Relaxed structures: R-3c Fe2O3(01-12) on R-3 MgTiO3(01-12)

1 cell of Fe2O3(01-12) on 1 of MgTiO3(01-12), with [2-1-10] along [2-1-10]; the film is strained by +1.0% and +0.9% in the plane and −0.5% along its normal. The learned potential PET-MAD placed the film on the substrate, for up to three pairs of terminations. DFT then relaxed up to 6 Å on each side of the interface, with the rest of the substrate held and the rest of the film rigid, and the same atoms of each slab alone.

The interface (24 Fe, 10 Mg, 66 O and 10 Ti atoms), relaxed in r2SCAN+rVV10:
110
Lattice="5.0446 0 0 0 5.4458 0 0 0 51.84" pbc="T T F"
O 4.338 3.89 6.631
O 3.439 1.094 6.756
Mg 2.654 2.95 7.061
Ti 4.856 0.079 7.156
O 1.063 1.642 7.627
O 1.584 4.521 7.778
Ti 2.415 0.558 8.509
Mg 0.066 3.153 8.521
O 4.203 5.251 8.878
O 3.238 2.476 9.001
O 1.809 0.663 10.264
O 0.849 3.347 10.401
Ti 2.535 2.595 10.697
Mg 5.041 5.286 10.717
O 3.511 3.998 11.437
O 4.061 1.432 11.523
Mg 2.522 0.131 12.248
Ti 0 2.844 12.254
O 1.681 2.078 12.542
O 0.697 4.775 12.657
O 4.348 2.989 13.982
O 3.364 0.241 14.097
Mg 2.522 2.188 14.392
Ti 0 4.92 14.386
O 0.984 0.886 15.117
O 1.538 3.769 15.214
Mg 0 2.467 15.939
Ti 2.522 5.181 15.945
O 4.203 4.414 16.234
O 3.219 1.666 16.349
O 1.826 5.325 17.674
O 0.842 2.578 17.789
Ti 2.522 1.811 18.078
Mg 0 4.525 18.084
O 3.504 3.215 18.799
O 4.06 0.659 18.901
Ti 5.044 2.062 19.624
Mg 2.524 4.801 19.623
O 1.678 1.308 19.915
O 0.696 4.005 20.023
O 4.349 2.221 21.342
O 3.367 4.888 21.462
Ti 0.019 4.141 21.74
Mg 2.514 1.441 21.766
O 0.971 0.117 22.46
O 1.529 3.031 22.572
Mg 5.018 1.673 23.291
Ti 2.526 4.464 23.295
O 4.193 3.646 23.628
O 3.203 0.874 23.65
O 1.735 4.551 25.023
O 0.762 1.864 25.117
Fe 2.505 1.107 25.409
Fe 0.002 3.725 25.436
O 3.492 2.564 26.18
O 4.079 5.251 26.164
Fe 0.011 1.278 26.922
Fe 2.543 4.06 26.954
O 1.768 0.546 27.282
O 0.795 3.301 27.297
O 4.287 1.46 28.675
O 3.327 4.184 28.688
Fe 2.545 0.71 29.04
Fe 0.027 3.424 29.037
O 1.578 2.195 29.79
O 0.992 4.918 29.793
Fe 0.019 0.965 30.554
Fe 2.549 3.687 30.554
O 3.332 0.131 30.914
O 4.281 2.854 30.913
O 0.809 1.111 32.311
O 1.757 3.836 32.31
Fe 2.541 0.279 32.67
Fe 0.027 3.002 32.67
O 3.499 1.785 33.43
O 4.114 4.508 33.432
Fe 0.026 0.569 34.192
Fe 2.541 3.293 34.192
O 0.81 2.459 34.552
O 1.759 5.181 34.551
O 4.279 0.718 35.948
O 3.332 3.439 35.949
Fe 0.018 2.607 36.307
Fe 2.549 5.33 36.308
O 1.592 1.39 37.07
O 0.977 4.113 37.068
Fe 0.019 0.174 37.83
Fe 2.549 2.897 37.83
O 4.281 2.063 38.189
O 3.332 4.786 38.19
O 0.809 0.321 39.587
O 1.757 3.045 39.586
Fe 0.027 2.212 39.946
Fe 2.541 4.935 39.945
O 3.499 0.995 40.706
O 4.114 3.717 40.708
Fe 2.545 2.504 41.415
Fe 0.022 5.227 41.415
O 0.803 1.73 41.798
O 1.767 4.454 41.797
O 3.345 2.645 43.121
O 4.271 5.366 43.123
Fe 0.067 1.907 43.572
Fe 2.502 4.629 43.572
O 1.567 0.701 44.374
O 1.004 3.424 44.372
Fe 2.72 2.207 44.896
Fe 4.896 4.929 44.897
O 4.306 1.29 45.311
O 3.309 4.012 45.314

The strained slab of R-3c Fe2O3(01-12) alone (24 Fe and 36 O atoms), relaxed in r2SCAN+rVV10:
60
Lattice="5.0446 0 0 0 5.4458 0 0 0 33.6" pbc="T T F"
O 0.839 1.985 6.653
O 1.756 4.708 6.653
Fe 2.355 1.012 7.072
Fe 0.239 3.735 7.072
O 3.531 2.526 7.63
O 4.108 5.249 7.63
Fe 4.979 1.309 8.427
Fe 2.659 4.031 8.426
O 1.736 0.651 8.889
O 0.858 3.373 8.889
O 4.284 1.492 10.205
O 3.353 4.215 10.205
Fe 2.544 0.742 10.595
Fe 0.048 3.466 10.595
O 1.585 2.235 11.355
O 1.008 4.958 11.355
Fe 0.03 1.009 12.091
Fe 2.56 3.732 12.091
O 3.344 0.175 12.451
O 4.293 2.898 12.45
O 0.821 1.155 13.848
O 1.769 3.88 13.847
Fe 2.553 0.324 14.206
Fe 0.038 3.046 14.207
O 3.511 1.83 14.967
O 4.126 4.552 14.969
Fe 0.038 0.614 15.729
Fe 2.553 3.337 15.729
O 0.822 2.503 16.089
O 1.771 5.226 16.088
O 4.291 0.762 17.485
O 3.343 3.483 17.486
Fe 0.03 2.651 17.844
Fe 2.561 5.374 17.845
O 1.604 1.434 18.607
O 0.989 4.157 18.605
Fe 0.03 0.219 19.367
Fe 2.56 2.941 19.367
O 4.293 2.108 19.726
O 3.344 4.831 19.727
O 0.821 0.365 21.124
O 1.769 3.089 21.123
Fe 0.038 2.256 21.482
Fe 2.553 4.979 21.482
O 3.511 1.039 22.243
O 4.126 3.762 22.245
Fe 2.557 2.549 22.952
Fe 0.034 5.271 22.951
O 0.815 1.775 23.335
O 1.779 4.498 23.334
O 3.357 2.689 24.657
O 4.283 5.411 24.66
Fe 0.078 1.951 25.109
Fe 2.514 4.673 25.109
O 1.579 0.745 25.911
O 1.016 3.468 25.909
Fe 2.732 2.251 26.432
Fe 4.907 4.973 26.434
O 4.318 1.335 26.847
O 3.32 4.056 26.851
